Relaxed structures: P63/mmc Zr3Al3C5(0001) on F-43m BAs(110)

10 cells of Zr3Al3C5(0001) on 6 of BAs(110), with [1-100] along [1-1-2]; the film is strained by +1.1% and −1.0% in the plane and +0.1% along its normal. The learned potential PET-MAD placed the film on the substrate, for up to three pairs of terminations. DFT then relaxed up to 6 Å on each side of the interface, with the rest of the substrate held and the rest of the film rigid, and the same atoms of each slab alone.

The interface (30 Al, 84 As, 84 B, 50 C and 30 Zr atoms), relaxed in r2SCAN+rVV10:
278
Lattice="3.3803 4.7805 0 -13.5212 9.5609 0 0 0 50.4" pbc="T T F"
As -0.003 1.116 7.023
As -6.764 5.897 7.023
As -3.384 5.897 7.023
As -0.003 5.897 7.023
As -10.144 10.677 7.023
As -6.764 10.677 7.023
B -1.693 2.119 7.549
B -8.454 6.899 7.549
B -5.073 6.899 7.549
B -1.693 6.899 7.549
B -11.834 11.68 7.549
B -8.454 11.68 7.549
B -3.381 4.776 8.849
B -0.001 4.776 8.849
B -10.142 9.556 8.849
B -6.762 9.556 8.849
B -3.381 9.556 8.849
B -10.142 14.337 8.849
As -5.071 3.611 8.864
As -1.69 3.611 8.864
As 1.69 3.611 8.864
As -11.831 8.392 8.864
As -8.451 8.392 8.864
As -5.071 8.392 8.864
As 0.003 1.188 10.55
B -1.688 2.383 10.567
As -6.758 5.969 10.55
As -3.378 5.969 10.55
As 0.003 5.969 10.55
B -8.448 7.164 10.567
B -5.068 7.164 10.567
B -1.688 7.164 10.567
As -10.138 10.749 10.55
As -6.758 10.749 10.55
B -11.829 11.944 10.567
B -8.448 11.944 10.567
B 0 0 12.242
As -5.07 3.585 12.242
As -1.69 3.585 12.242
As 1.69 3.585 12.242
B -6.761 4.78 12.242
B -3.38 4.78 12.242
B 0 4.78 12.242
As -11.831 8.366 12.242
As -8.451 8.366 12.242
As -5.07 8.366 12.242
B -10.141 9.561 12.242
B -6.761 9.561 12.242
As 0 1.195 13.932
B -1.69 2.39 13.932
B 1.69 2.39 13.932
As -6.761 5.976 13.932
As -3.38 5.976 13.932
As 0 5.976 13.932
B -8.451 7.171 13.932
B -5.07 7.171 13.932
B -1.69 7.171 13.932
As -10.141 10.756 13.932
As -6.761 10.756 13.932
B -8.451 11.951 13.932
B 0 0 15.623
As -5.07 3.585 15.623
As -1.69 3.585 15.623
As 1.69 3.585 15.623
B -6.761 4.78 15.623
B -3.38 4.78 15.623
B 0 4.78 15.623
As -11.831 8.366 15.623
As -8.451 8.366 15.623
As -5.07 8.366 15.623
B -10.141 9.561 15.623
B -6.761 9.561 15.623
As 0 1.195 17.313
B -1.69 2.39 17.313
B 1.69 2.39 17.313
As -6.761 5.976 17.313
As -3.38 5.976 17.313
As 0 5.976 17.313
B -8.451 7.171 17.313
B -5.07 7.171 17.313
B -1.69 7.171 17.313
As -10.141 10.756 17.313
As -6.761 10.756 17.313
B -8.451 11.951 17.313
B 0 0 19.003
As -5.07 3.585 19.003
As -1.69 3.585 19.003
As 1.69 3.585 19.003
B -6.761 4.78 19.003
B -3.38 4.78 19.003
B 0 4.78 19.003
As -11.831 8.366 19.003
As -8.451 8.366 19.003
As -5.07 8.366 19.003
B -10.141 9.561 19.003
B -6.761 9.561 19.003
As 0 1.195 20.693
B -1.69 2.39 20.693
B 1.69 2.39 20.693
As -6.761 5.976 20.693
As -3.38 5.976 20.693
As 0 5.976 20.693
B -8.451 7.171 20.693
B -5.07 7.171 20.693
B -1.69 7.171 20.693
As -10.141 10.756 20.693
As -6.761 10.756 20.693
B -8.451 11.951 20.693
B 0 0 22.383
As -5.07 3.585 22.383
As -1.69 3.585 22.383
As 1.69 3.585 22.383
B -6.761 4.78 22.383
B -3.38 4.78 22.383
B 0 4.78 22.383
As -11.831 8.366 22.383
As -8.451 8.366 22.383
As -5.07 8.366 22.383
B -10.141 9.561 22.383
B -6.761 9.561 22.383
As 0 1.195 24.073
B -1.69 2.39 24.073
B 1.69 2.39 24.073
As -6.761 5.976 24.073
As -3.38 5.976 24.073
As 0 5.976 24.073
B -8.451 7.171 24.073
B -5.07 7.171 24.073
B -1.69 7.171 24.073
As -10.141 10.756 24.073
As -6.761 10.756 24.073
B -8.451 11.951 24.073
As -1.695 8.339 25.749
As -8.445 8.368 25.749
As -5.082 8.382 25.745
B -3.372 9.532 25.734
B 0.003 0.025 25.773
As -1.691 3.607 25.759
As 1.71 3.598 25.773
B -3.402 4.773 25.767
B 0.014 4.785 25.783
B -10.157 9.53 25.775
B -6.767 9.577 25.759
As -8.479 13.132 25.765
As -6.742 5.997 27.411
B -1.725 7.091 27.39
B -8.433 7.153 27.401
B -5.071 7.176 27.402
As -6.776 10.795 27.438
B -8.502 11.901 27.414
As 0 1.26 27.462
B -1.696 2.45 27.459
As -3.443 5.948 27.478
As 0.03 6.008 27.469
As -10.135 10.642 27.535
B -11.773 11.892 27.459
B -3.37 9.319 28.786
As 1.773 3.736 28.977
As -1.711 3.719 29.102
B 0.071 4.818 29.144
As -1.711 8.2 29.105
As -8.328 8.294 29.102
As -5.151 8.449 29.076
B -6.81 9.712 29.143
As -8.536 13.045 29.105
B -3.533 4.826 29.209
B -10.141 9.332 29.185
B -13.424 9.694 29.169
Al 0.538 1.288 31.145
Al -4.53 5.329 31.205
Al -7.088 10.516 31.2
Al 0.848 4.914 31.255
Al -1.728 6.778 31.313
Al -7.516 7.229 31.286
Al -10.176 9.201 31.311
Al -9.726 12.422 31.286
Al -2.075 3.327 31.414
Al -4.423 8.582 31.389
C 1.764 3.031 31.95
C -6.623 5.454 31.904
C -1.3 1.588 32.137
C -9.408 7.368 32.137
C -9.005 10.71 32.148
C -3.945 3.532 32.198
C -0.983 5 32.18
C -3.593 6.908 32.172
C -6.336 8.777 32.196
C -12.084 9.268 32.191
Zr -0.129 3.205 33.539
Zr 2.905 4.651 33.555
Zr -2.832 5.134 33.623
Zr 0.194 6.557 33.624
Zr -5.535 7.055 33.586
Zr -2.469 8.491 33.579
Zr -8.243 8.965 33.568
Zr -5.24 10.399 33.566
Zr -10.971 10.859 33.563
Zr -7.903 12.304 33.576
C 0.642 1.454 34.873
C -2.04 3.37 34.91
C 0.985 4.798 34.888
C -4.759 5.295 34.898
C -1.717 6.738 34.915
C -7.461 7.196 34.888
C -4.42 8.638 34.884
C -10.173 9.126 34.899
C -7.112 10.548 34.895
C -9.834 12.454 34.89
Zr 1.778 3.052 36.243
Zr -6.682 5.449 36.247
Zr -1.261 1.62 36.255
Zr -3.966 3.532 36.273
Zr -0.925 4.958 36.266
Zr -3.63 6.889 36.267
Zr -9.379 7.364 36.256
Zr -6.339 8.794 36.26
Zr -12.085 9.27 36.257
Zr -9.043 10.708 36.254
C -0.137 3.219 37.659
C 2.905 4.653 37.659
C -2.842 5.131 37.659
C 0.201 6.565 37.659
C -5.546 7.043 37.659
C -2.504 8.477 37.659
C -8.25 8.955 37.659
C -5.208 10.389 37.659
C -10.954 10.867 37.659
C -7.912 12.302 37.659
Zr 0.646 1.459 38.912
Zr -2.058 3.371 38.912
Zr 0.984 4.805 38.912
Zr -4.762 5.283 38.912
Zr -1.72 6.718 38.912
Zr -7.466 7.196 38.912
Zr -4.424 8.63 38.912
Zr -10.171 9.108 38.912
Zr -7.128 10.542 38.912
Zr -9.833 12.454 38.912
C -1.265 1.626 40.338
C 1.777 3.06 40.338
C -3.97 3.538 40.338
C -0.927 4.972 40.338
C -6.674 5.45 40.338
C -3.632 6.885 40.338
C -9.378 7.362 40.338
C -6.336 8.797 40.338
C -12.082 9.275 40.338
C -9.04 10.709 40.338
Al -0.14 3.218 41.218
Al 2.902 4.652 41.218
Al -2.844 5.13 41.218
Al 0.198 6.564 41.218
Al -5.548 7.042 41.218
Al -2.506 8.476 41.218
Al -8.252 8.954 41.218
Al -5.21 10.389 41.218
Al -10.957 10.867 41.218
Al -7.914 12.301 41.218
C -0.143 3.221 43.184
C 2.899 4.655 43.184
C -2.848 5.133 43.184
C 0.195 6.568 43.184
C -5.552 7.046 43.184
C -2.51 8.48 43.184
C -8.256 8.958 43.184
C -5.214 10.392 43.184
C -10.96 10.87 43.184
C -7.918 12.304 43.184
Al -1.261 1.641 43.385
Al 1.782 3.075 43.385
Al -3.965 3.553 43.385
Al -0.923 4.987 43.385
Al -6.669 5.465 43.385
Al -3.627 6.9 43.385
Al -9.373 7.378 43.385
Al -6.331 8.812 43.385
Al -12.078 9.29 43.385
Al -9.035 10.724 43.385

The strained slab of P63/mmc Zr3Al3C5(0001) alone (30 Al, 50 C and 30 Zr atoms), relaxed in r2SCAN+rVV10:
110
Lattice="3.3803 4.7805 0 -13.5212 9.5609 0 0 0 25.6" pbc="T T F"
Al 0.626 1.449 6.811
Al -2.077 3.362 6.81
Al 0.965 4.795 6.811
Al -4.782 5.273 6.811
Al -1.74 6.708 6.81
Al -7.486 7.186 6.811
Al -4.443 8.62 6.81
Al -10.19 9.098 6.811
Al -7.148 10.532 6.81
Al -9.852 12.445 6.81
C -1.294 1.602 7.323
C 1.749 3.035 7.322
C -3.997 3.514 7.322
C -0.955 4.949 7.323
C -6.702 5.426 7.322
C -3.66 6.86 7.323
C -9.406 7.338 7.323
C -6.364 8.773 7.322
C -12.11 9.251 7.322
C -9.069 10.685 7.323
Zr -0.155 3.212 9.052
Zr 2.887 4.646 9.052
Zr -2.859 5.125 9.053
Zr 0.183 6.559 9.053
Zr -5.563 7.037 9.053
Zr -2.521 8.471 9.052
Zr -8.268 8.949 9.052
Zr -5.225 10.383 9.053
Zr -10.972 10.861 9.053
Zr -7.929 12.295 9.053
C 0.629 1.453 10.259
C -2.075 3.365 10.259
C 0.968 4.799 10.259
C -4.779 5.277 10.259
C -1.737 6.712 10.259
C -7.483 7.19 10.259
C -4.441 8.624 10.259
C -10.188 9.102 10.259
C -7.145 10.536 10.259
C -9.85 12.448 10.259
Zr -1.287 1.612 11.66
Zr 1.756 3.046 11.66
Zr -3.991 3.524 11.66
Zr -0.949 4.958 11.66
Zr -6.695 5.436 11.66
Zr -3.653 6.87 11.66
Zr -9.399 7.348 11.66
Zr -6.357 8.783 11.66
Zr -12.104 9.261 11.66
Zr -9.061 10.695 11.66
C -0.158 3.208 13.047
C 2.884 4.642 13.047
C -2.862 5.12 13.047
C 0.18 6.554 13.047
C -5.566 7.032 13.047
C -2.524 8.466 13.047
C -8.271 8.945 13.047
C -5.228 10.379 13.047
C -10.975 10.857 13.047
C -7.933 12.291 13.047
Zr 0.626 1.448 14.3
Zr -2.079 3.36 14.3
Zr 0.964 4.795 14.3
Zr -4.783 5.273 14.3
Zr -1.74 6.707 14.3
Zr -7.487 7.185 14.3
Zr -4.445 8.619 14.3
Zr -10.191 9.097 14.3
Zr -7.149 10.531 14.3
Zr -9.853 12.443 14.3
C -1.286 1.615 15.726
C 1.756 3.049 15.726
C -3.99 3.527 15.726
C -0.948 4.962 15.726
C -6.694 5.439 15.726
C -3.652 6.874 15.726
C -9.399 7.352 15.726
C -6.356 8.786 15.726
C -12.103 9.264 15.726
C -9.061 10.698 15.726
Al -0.16 3.207 16.606
Al 2.882 4.641 16.606
Al -2.865 5.119 16.606
Al 0.178 6.553 16.606
Al -5.569 7.032 16.606
Al -2.527 8.466 16.606
Al -8.273 8.944 16.606
Al -5.231 10.378 16.606
Al -10.977 10.856 16.606
Al -7.935 12.29 16.606
C -0.164 3.211 18.572
C 2.878 4.645 18.572
C -2.868 5.123 18.572
C 0.174 6.557 18.572
C -5.572 7.035 18.572
C -2.53 8.469 18.572
C -8.277 8.947 18.572
C -5.234 10.381 18.572
C -10.981 10.859 18.572
C -7.939 12.293 18.572
Al -1.281 1.63 18.773
Al 1.761 3.064 18.773
Al -3.986 3.542 18.773
Al -0.943 4.977 18.773
Al -6.69 5.455 18.773
Al -3.648 6.889 18.773
Al -9.394 7.367 18.773
Al -6.352 8.801 18.773
Al -12.098 9.279 18.773
Al -9.056 10.713 18.773

The interface (30 Al, 84 As, 84 B, 50 C and 30 Zr atoms), relaxed in r2SCAN+rVV10:
278
Lattice="3.3803 4.7805 0 -13.5212 9.5609 0 0 0 50.4" pbc="T T F"
As -0.003 1.116 7.159
As -6.764 5.897 7.159
As -3.384 5.897 7.159
As -0.003 5.897 7.159
As -10.144 10.677 7.159
As -6.764 10.677 7.159
B -1.693 2.119 7.686
B -8.454 6.899 7.686
B -5.073 6.899 7.686
B -1.693 6.899 7.686
B -11.834 11.68 7.686
B -8.454 11.68 7.686
As -5.071 3.611 9.001
As -1.69 3.611 9.001
As 1.69 3.611 9.001
B -3.381 4.776 8.985
B -0.001 4.776 8.985
As -11.831 8.392 9.001
As -8.451 8.392 9.001
As -5.071 8.392 9.001
B -10.142 9.556 8.985
B -6.762 9.556 8.985
B -3.381 9.556 8.985
B -10.142 14.337 8.985
As 0.003 1.188 10.687
B -1.688 2.383 10.704
As -6.758 5.969 10.687
As -3.378 5.969 10.687
As 0.003 5.969 10.687
B -8.448 7.164 10.704
B -5.068 7.164 10.704
B -1.688 7.164 10.704
As -10.138 10.749 10.687
As -6.758 10.749 10.687
B -11.829 11.944 10.704
B -8.448 11.944 10.704
B 0 0 12.379
As -5.07 3.585 12.379
As -1.69 3.585 12.379
As 1.69 3.585 12.379
B -6.761 4.78 12.379
B -3.38 4.78 12.379
B 0 4.78 12.379
As -11.831 8.366 12.379
As -8.451 8.366 12.379
As -5.07 8.366 12.379
B -10.141 9.561 12.379
B -6.761 9.561 12.379
As 0 1.195 14.069
B -1.69 2.39 14.069
B 1.69 2.39 14.069
As -6.761 5.976 14.069
As -3.38 5.976 14.069
As 0 5.976 14.069
B -8.451 7.171 14.069
B -5.07 7.171 14.069
B -1.69 7.171 14.069
As -10.141 10.756 14.069
As -6.761 10.756 14.069
B -8.451 11.951 14.069
B 0 0 15.759
As -5.07 3.585 15.759
As -1.69 3.585 15.759
As 1.69 3.585 15.759
B -6.761 4.78 15.759
B -3.38 4.78 15.759
B 0 4.78 15.759
As -11.831 8.366 15.759
As -8.451 8.366 15.759
As -5.07 8.366 15.759
B -10.141 9.561 15.759
B -6.761 9.561 15.759
As 0 1.195 17.45
B -1.69 2.39 17.45
B 1.69 2.39 17.45
As -6.761 5.976 17.45
As -3.38 5.976 17.45
As 0 5.976 17.45
B -8.451 7.171 17.45
B -5.07 7.171 17.45
B -1.69 7.171 17.45
As -10.141 10.756 17.45
As -6.761 10.756 17.45
B -8.451 11.951 17.45
B 0 0 19.14
As -5.07 3.585 19.14
As -1.69 3.585 19.14
As 1.69 3.585 19.14
B -6.761 4.78 19.14
B -3.38 4.78 19.14
B 0 4.78 19.14
As -11.831 8.366 19.14
As -8.451 8.366 19.14
As -5.07 8.366 19.14
B -10.141 9.561 19.14
B -6.761 9.561 19.14
As 0 1.195 20.83
B -1.69 2.39 20.83
B 1.69 2.39 20.83
As -6.761 5.976 20.83
As -3.38 5.976 20.83
As 0 5.976 20.83
B -8.451 7.171 20.83
B -5.07 7.171 20.83
B -1.69 7.171 20.83
As -10.141 10.756 20.83
As -6.761 10.756 20.83
B -8.451 11.951 20.83
B 0 0 22.52
As -5.07 3.585 22.52
As -1.69 3.585 22.52
As 1.69 3.585 22.52
B -6.761 4.78 22.52
B -3.38 4.78 22.52
B 0 4.78 22.52
As -11.831 8.366 22.52
As -8.451 8.366 22.52
As -5.07 8.366 22.52
B -10.141 9.561 22.52
B -6.761 9.561 22.52
As 0 1.195 24.21
B -1.69 2.39 24.21
B 1.69 2.39 24.21
As -6.761 5.976 24.21
As -3.38 5.976 24.21
As 0 5.976 24.21
B -8.451 7.171 24.21
B -5.07 7.171 24.21
B -1.69 7.171 24.21
As -10.141 10.756 24.21
As -6.761 10.756 24.21
B -8.451 11.951 24.21
As -11.824 8.38 25.832
As -5.061 8.394 25.843
B -13.515 9.556 25.842
As -5.069 3.587 25.854
As 1.688 3.597 25.939
B -6.748 4.801 25.943
B -3.372 4.772 25.892
As -8.44 8.364 25.947
B -10.139 9.553 25.872
B -6.747 9.572 25.919
As -1.712 3.551 25.96
B -0.024 4.756 25.971
B -8.391 11.934 27.416
As 0.016 1.163 27.511
B -5.017 7.21 27.475
B -1.683 7.16 27.538
As -10.106 10.828 27.543
As -3.4 5.958 27.566
B -1.698 2.26 27.653
B 1.663 2.378 27.653
As -0.062 5.9 27.744
As -6.725 6.054 27.68
B -8.486 7.134 27.673
As -6.795 10.7 27.668
As -4.929 3.803 28.943
B -10.12 9.434 28.948
As -8.428 13.126 29.038
B -10.088 14.28 29.028
As -4.837 8.394 29.092
As 1.727 3.697 29.384
As -1.528 3.148 29.528
As -8.485 8.349 29.483
B -6.562 4.971 29.568
B -0.194 4.776 29.711
B -6.475 8.966 30.049
B -3.427 3.668 30.189
Al 0.012 0.336 31.076
C -6.432 5.661 31.108
Al -5.164 7.235 31.167
C -0.953 2.095 31.344
C -0.493 5.302 31.266
Al -11.1 7.857 31.288
C 2.18 3.42 31.406
C -9.082 7.691 31.388
Al -10.562 11.152 31.428
Al -2.439 5.517 31.457
C -6.129 9.072 31.541
C -3.635 3.905 31.646
Al -8.326 5.902 31.602
Al -2.249 8.706 31.607
C -3.311 7.141 31.672
C -11.705 9.675 31.693
C -8.711 11.073 31.726
Al -2.829 2.067 31.828
Al 0.273 3.538 31.818
Al -8.044 9.347 31.91
Al -0.876 1.88 33.536
Al 2.247 3.4 33.504
Al -6.342 5.772 33.535
Al -9.159 7.662 33.537
Al -6.015 9.024 33.534
Al -3.645 3.916 33.608
Al -0.639 5.262 33.586
Al -3.357 7.16 33.588
Al -11.737 9.626 33.582
Al -8.755 11.135 33.63
C 0.228 3.516 34.046
C -2.856 2.069 34.058
C -8.285 5.9 34.054
C -5.582 4.027 34.228
C -7.965 9.238 34.199
C -0.149 0.197 34.334
C -2.495 5.432 34.314
C -5.263 7.316 34.302
C -10.965 7.859 34.399
C -10.639 11.234 34.401
Zr 1.009 1.785 35.835
Zr 1.352 5.136 35.846
Zr -1.413 7.042 35.843
Zr -7.14 7.539 35.842
Zr -4.098 8.955 35.833
Zr -9.847 9.443 35.831
Zr -6.817 10.885 35.838
Zr -1.73 3.712 35.861
Zr -4.45 5.62 35.858
Zr -9.496 12.797 35.856
C -0.943 1.947 37.073
C 2.099 3.381 37.073
C -3.647 3.859 37.073
C -0.605 5.293 37.073
C -6.352 5.771 37.073
C -3.309 7.205 37.073
C -9.056 7.683 37.073
C -6.013 9.117 37.073
C -11.76 9.595 37.073
C -8.718 11.029 37.073
Zr -0.156 0.191 38.46
Zr -2.86 2.103 38.46
Zr 0.182 3.537 38.46
Zr -5.564 4.016 38.46
Zr -2.522 5.45 38.46
Zr -8.269 5.928 38.46
Zr -5.227 7.362 38.46
Zr -10.973 7.84 38.46
Zr -7.931 9.274 38.46
Zr -10.635 11.186 38.46
C 0.968 1.782 39.858
C -1.736 3.694 39.858
C 1.306 5.128 39.858
C -4.44 5.606 39.858
C -1.398 7.04 39.858
C -7.144 7.519 39.858
C -4.102 8.953 39.858
C -9.848 9.431 39.858
C -6.806 10.865 39.858
C -9.511 12.777 39.858
Zr -0.953 1.935 41.067
Zr 2.089 3.369 41.067
Zr -3.658 3.848 41.067
Zr -0.615 5.282 41.067
Zr -6.362 5.76 41.067
Zr -3.319 7.194 41.067
Zr -9.066 7.672 41.067
Zr -6.024 9.106 41.067
Zr -11.77 9.584 41.067
Zr -8.728 11.018 41.067
C -0.148 0.202 42.848
C -2.852 2.114 42.848
C 0.19 3.548 42.848
C -5.557 4.026 42.848
C -2.514 5.46 42.848
C -8.261 5.939 42.848
C -5.218 7.373 42.848
C -10.965 7.851 42.848
C -7.923 9.285 42.848
C -10.627 11.197 42.848
Al 0.972 1.787 43.285
Al -1.732 3.699 43.285
Al 1.31 5.133 43.285
Al -4.437 5.611 43.285
Al -1.394 7.045 43.285
Al -7.141 7.523 43.285
Al -4.098 8.957 43.285
Al -9.845 9.435 43.285
Al -6.803 10.87 43.285
Al -9.507 12.782 43.285

The strained slab of P63/mmc Zr3Al3C5(0001) alone (30 Al, 50 C and 30 Zr atoms), relaxed in r2SCAN+rVV10:
110
Lattice="3.3803 4.7805 0 -13.5212 9.5609 0 0 0 25.6" pbc="T T F"
Al -0.149 0.168 6.809
Al -2.854 2.08 6.809
Al 0.189 3.514 6.809
Al -5.558 3.992 6.809
Al -2.515 5.426 6.809
Al -8.262 5.904 6.809
Al -5.22 7.339 6.809
Al -10.967 7.816 6.809
Al -7.924 9.25 6.809
Al -10.629 11.163 6.809
C -0.924 1.94 7.006
C 2.118 3.375 7.006
C -3.629 3.852 7.006
C -0.586 5.286 7.006
C -6.332 5.764 7.006
C -3.291 7.198 7.006
C -9.037 7.676 7.006
C -5.995 9.111 7.006
C -11.741 9.588 7.006
C -8.7 11.022 7.006
Al -0.927 1.933 8.974
Al 2.115 3.367 8.974
Al -3.631 3.845 8.974
Al -0.589 5.28 8.974
Al -6.336 5.758 8.974
Al -3.293 7.192 8.974
Al -9.04 7.67 8.974
Al -5.998 9.104 8.974
Al -11.744 9.582 8.974
Al -8.702 11.016 8.974
C -0.137 0.182 9.855
C -2.841 2.094 9.855
C 0.201 3.529 9.855
C -5.545 4.007 9.855
C -2.503 5.441 9.855
C -8.249 5.919 9.855
C -5.207 7.353 9.855
C -10.954 7.831 9.855
C -7.911 9.265 9.855
C -10.616 11.177 9.855
Zr 0.996 1.783 11.277
Zr -1.709 3.695 11.277
Zr 1.334 5.129 11.277
Zr -4.413 5.607 11.277
Zr -1.37 7.042 11.277
Zr -7.117 7.519 11.277
Zr -4.075 8.954 11.277
Zr -9.821 9.432 11.277
Zr -6.779 10.866 11.277
Zr -9.483 12.778 11.277
C -0.924 1.936 12.587
C 2.119 3.37 12.587
C -3.628 3.849 12.587
C -0.586 5.283 12.587
C -6.332 5.761 12.587
C -3.29 7.195 12.587
C -9.036 7.673 12.587
C -5.994 9.107 12.587
C -11.741 9.585 12.587
C -8.698 11.019 12.587
Zr -0.137 0.181 13.973
Zr -2.841 2.093 13.973
Zr 0.201 3.527 13.973
Zr -5.545 4.005 13.973
Zr -2.503 5.439 13.973
Zr -8.249 5.918 13.973
Zr -5.207 7.352 13.973
Zr -10.954 7.83 13.973
Zr -7.911 9.264 13.973
Zr -10.616 11.176 13.973
C 0.988 1.772 15.371
C -1.716 3.684 15.371
C 1.326 5.118 15.371
C -4.421 5.596 15.371
C -1.378 7.03 15.371
C -7.125 7.508 15.371
C -4.083 8.942 15.371
C -9.829 9.421 15.371
C -6.787 10.855 15.371
C -9.491 12.767 15.371
Zr -0.934 1.925 16.581
Zr 2.108 3.359 16.581
Zr -3.638 3.837 16.581
Zr -0.596 5.271 16.581
Zr -6.342 5.75 16.581
Zr -3.3 7.184 16.581
Zr -9.047 7.662 16.581
Zr -6.004 9.096 16.581
Zr -11.751 9.574 16.581
Zr -8.709 11.008 16.581
C -0.129 0.192 18.362
C -2.833 2.104 18.362
C 0.209 3.538 18.362
C -5.537 4.016 18.362
C -2.495 5.45 18.362
C -8.241 5.928 18.362
C -5.199 7.362 18.362
C -10.946 7.84 18.362
C -7.903 9.275 18.362
C -10.608 11.187 18.362
Al 0.991 1.776 18.799
Al -1.713 3.689 18.799
Al 1.329 5.123 18.799
Al -4.417 5.601 18.799
Al -1.375 7.035 18.799
Al -7.121 7.513 18.799
Al -4.079 8.947 18.799
Al -9.826 9.425 18.799
Al -6.783 10.859 18.799
Al -9.488 12.771 18.799
